Relaxed point defects in Hf2GaAl (Amm2)

Each is one defect in a periodic cell, named by the atoms that it adds and removes. Nearby atoms may have rearranged, and its site needn't be the most stable one. Unless it was free, the lattice is the bulk crystal's, which may come from another functional.

One Hf vacancy (Al12Ga12Hf23), relaxed in r2SCAN:
47
Lattice="0 -10.0299 0 8.2856 5.015 5.3378 16.5712 0 21.351" pbc="T T T"
Ga 4.111 -6.77 4.553
Ga 4.111 -3.259 4.553
Ga 4.175 0 4.641
Al 6.169 -6.725 6.098
Al 6.169 -3.304 6.098
Al 6.283 0 6.107
Hf 8.348 -1.748 7.016
Hf 8.348 1.749 7.016
Hf 8.144 -5.014 7.172
Hf 10.356 -3.432 8.982
Hf 10.356 0 8.961
Hf 10.356 3.433 8.982
Ga 8.317 -8.274 9.891
Ga 8.317 -1.755 9.891
Ga 8.252 -5.014 9.979
Al 10.356 -1.687 11.455
Al 10.356 1.688 11.455
Hf 12.382 -6.603 12.374
Hf 12.382 -3.426 12.374
Hf 12.406 0 12.399
Hf 14.657 -5.014 14.285
Hf 14.396 -1.699 14.297
Hf 14.396 1.7 14.297
Ga 12.416 -6.453 15.225
Ga 12.416 -3.576 15.225
Ga 12.345 0 15.213
Al 14.544 -6.725 16.774
Al 14.544 -3.304 16.774
Al 14.429 0 16.783
Hf 16.592 -5.014 17.737
Hf 16.616 -1.588 17.712
Hf 16.616 1.589 17.712
Al 18.642 0 19.212
Hf 18.642 -3.176 19.65
Hf 18.642 3.177 19.65
Ga 16.582 -8.591 20.563
Ga 16.653 -5.014 20.551
Ga 16.582 -1.438 20.563
Al 18.642 -5.014 22.096
Al 18.642 -1.47 22.117
Al 18.642 1.471 22.117
Hf 20.65 -3.266 23.029
Hf 20.65 3.267 23.029
Hf 20.855 0 23.185
Hf 22.627 -5.014 24.961
Hf 22.888 -1.699 24.972
Hf 22.888 1.7 24.972

One Ga vacancy (Al12Ga11Hf24), relaxed in r2SCAN:
47
Lattice="0 -10.0299 0 8.2856 5.015 5.3378 16.5712 0 21.351" pbc="T T T"
Ga 4.115 -6.746 4.56
Ga 4.115 -3.284 4.56
Ga 4.152 0 4.573
Al 6.194 -6.657 6.093
Al 6.194 -3.373 6.093
Al 6.254 0 6.117
Hf 8.286 -5.015 7.059
Hf 8.286 -1.747 7.095
Hf 8.286 1.747 7.095
Hf 10.299 -3.406 8.967
Hf 10.349 0 8.975
Hf 10.299 3.406 8.967
Ga 8.286 -8.324 9.911
Ga 8.286 -1.706 9.911
Al 10.33 -5.015 11.402
Al 10.35 -1.708 11.44
Al 10.35 1.708 11.44
Hf 12.453 -3.364 12.405
Hf 12.392 0 12.398
Hf 12.453 3.364 12.405
Hf 14.508 -5.015 14.313
Hf 14.558 -1.609 14.304
Hf 14.558 1.609 14.304
Ga 12.456 -6.746 15.236
Ga 12.456 -3.284 15.236
Ga 12.419 0 15.249
Al 14.526 0 16.74
Al 14.507 -6.723 16.778
Al 14.507 -3.307 16.778
Hf 16.571 -5.015 17.715
Hf 16.571 -1.655 17.724
Hf 16.571 1.655 17.724
Hf 18.628 -3.344 19.634
Hf 18.696 0 19.622
Hf 18.628 3.344 19.634
Ga 16.571 -8.4 20.566
Ga 16.571 -5.015 20.578
Ga 16.571 -1.63 20.566
Al 18.602 -5.015 22.131
Al 18.663 -1.642 22.107
Al 18.663 1.642 22.107
Hf 20.689 -6.666 23.08
Hf 20.689 -3.364 23.08
Hf 20.75 0 23.074
Hf 22.732 -5.015 24.96
Hf 22.8 -1.671 24.972
Hf 22.8 1.671 24.972

One Al vacancy (Al11Ga12Hf24), relaxed in r2SCAN:
47
Lattice="0 -10.0299 0 8.2856 5.015 5.3378 16.5712 0 21.351" pbc="T T T"
Ga 4.14 -6.707 4.563
Ga 4.14 -3.323 4.563
Ga 4.112 0 4.594
Al 6.185 -6.772 6.108
Al 6.185 -3.258 6.108
Al 6.187 0 6.106
Hf 8.234 -5.015 7.063
Hf 8.294 -1.648 7.065
Hf 8.294 1.648 7.065
Hf 10.357 0 8.938
Hf 10.357 -3.361 9.006
Hf 10.357 3.361 9.006
Ga 8.288 -8.338 9.901
Ga 8.316 -5.015 9.932
Ga 8.288 -1.692 9.901
Al 10.357 -1.588 11.432
Al 10.357 1.588 11.432
Hf 12.295 -6.615 12.368
Hf 12.295 -3.415 12.368
Hf 12.476 0 12.402
Hf 14.504 -5.015 14.304
Hf 14.482 -1.656 14.283
Hf 14.482 1.656 14.283
Ga 12.411 0 15.235
Ga 12.442 -6.685 15.253
Ga 12.442 -3.345 15.253
Al 14.529 -6.772 16.783
Al 14.529 -3.258 16.783
Al 14.527 0 16.781
Hf 16.524 -5.015 17.74
Hf 16.704 -1.6 17.706
Hf 16.704 1.6 17.706
Hf 18.643 -3.296 19.611
Hf 18.643 3.296 19.611
Hf 18.643 0 19.69
Ga 16.558 -8.36 20.591
Ga 16.588 -5.015 20.573
Ga 16.558 -1.67 20.591
Al 18.643 -5.015 22.095
Al 18.643 -1.655 22.151
Al 18.643 1.655 22.151
Hf 20.706 -3.367 23.078
Hf 20.766 0 23.077
Hf 20.706 3.367 23.078
Hf 22.781 -5.015 24.979
Hf 22.803 -1.656 24.959
Hf 22.803 1.656 24.959
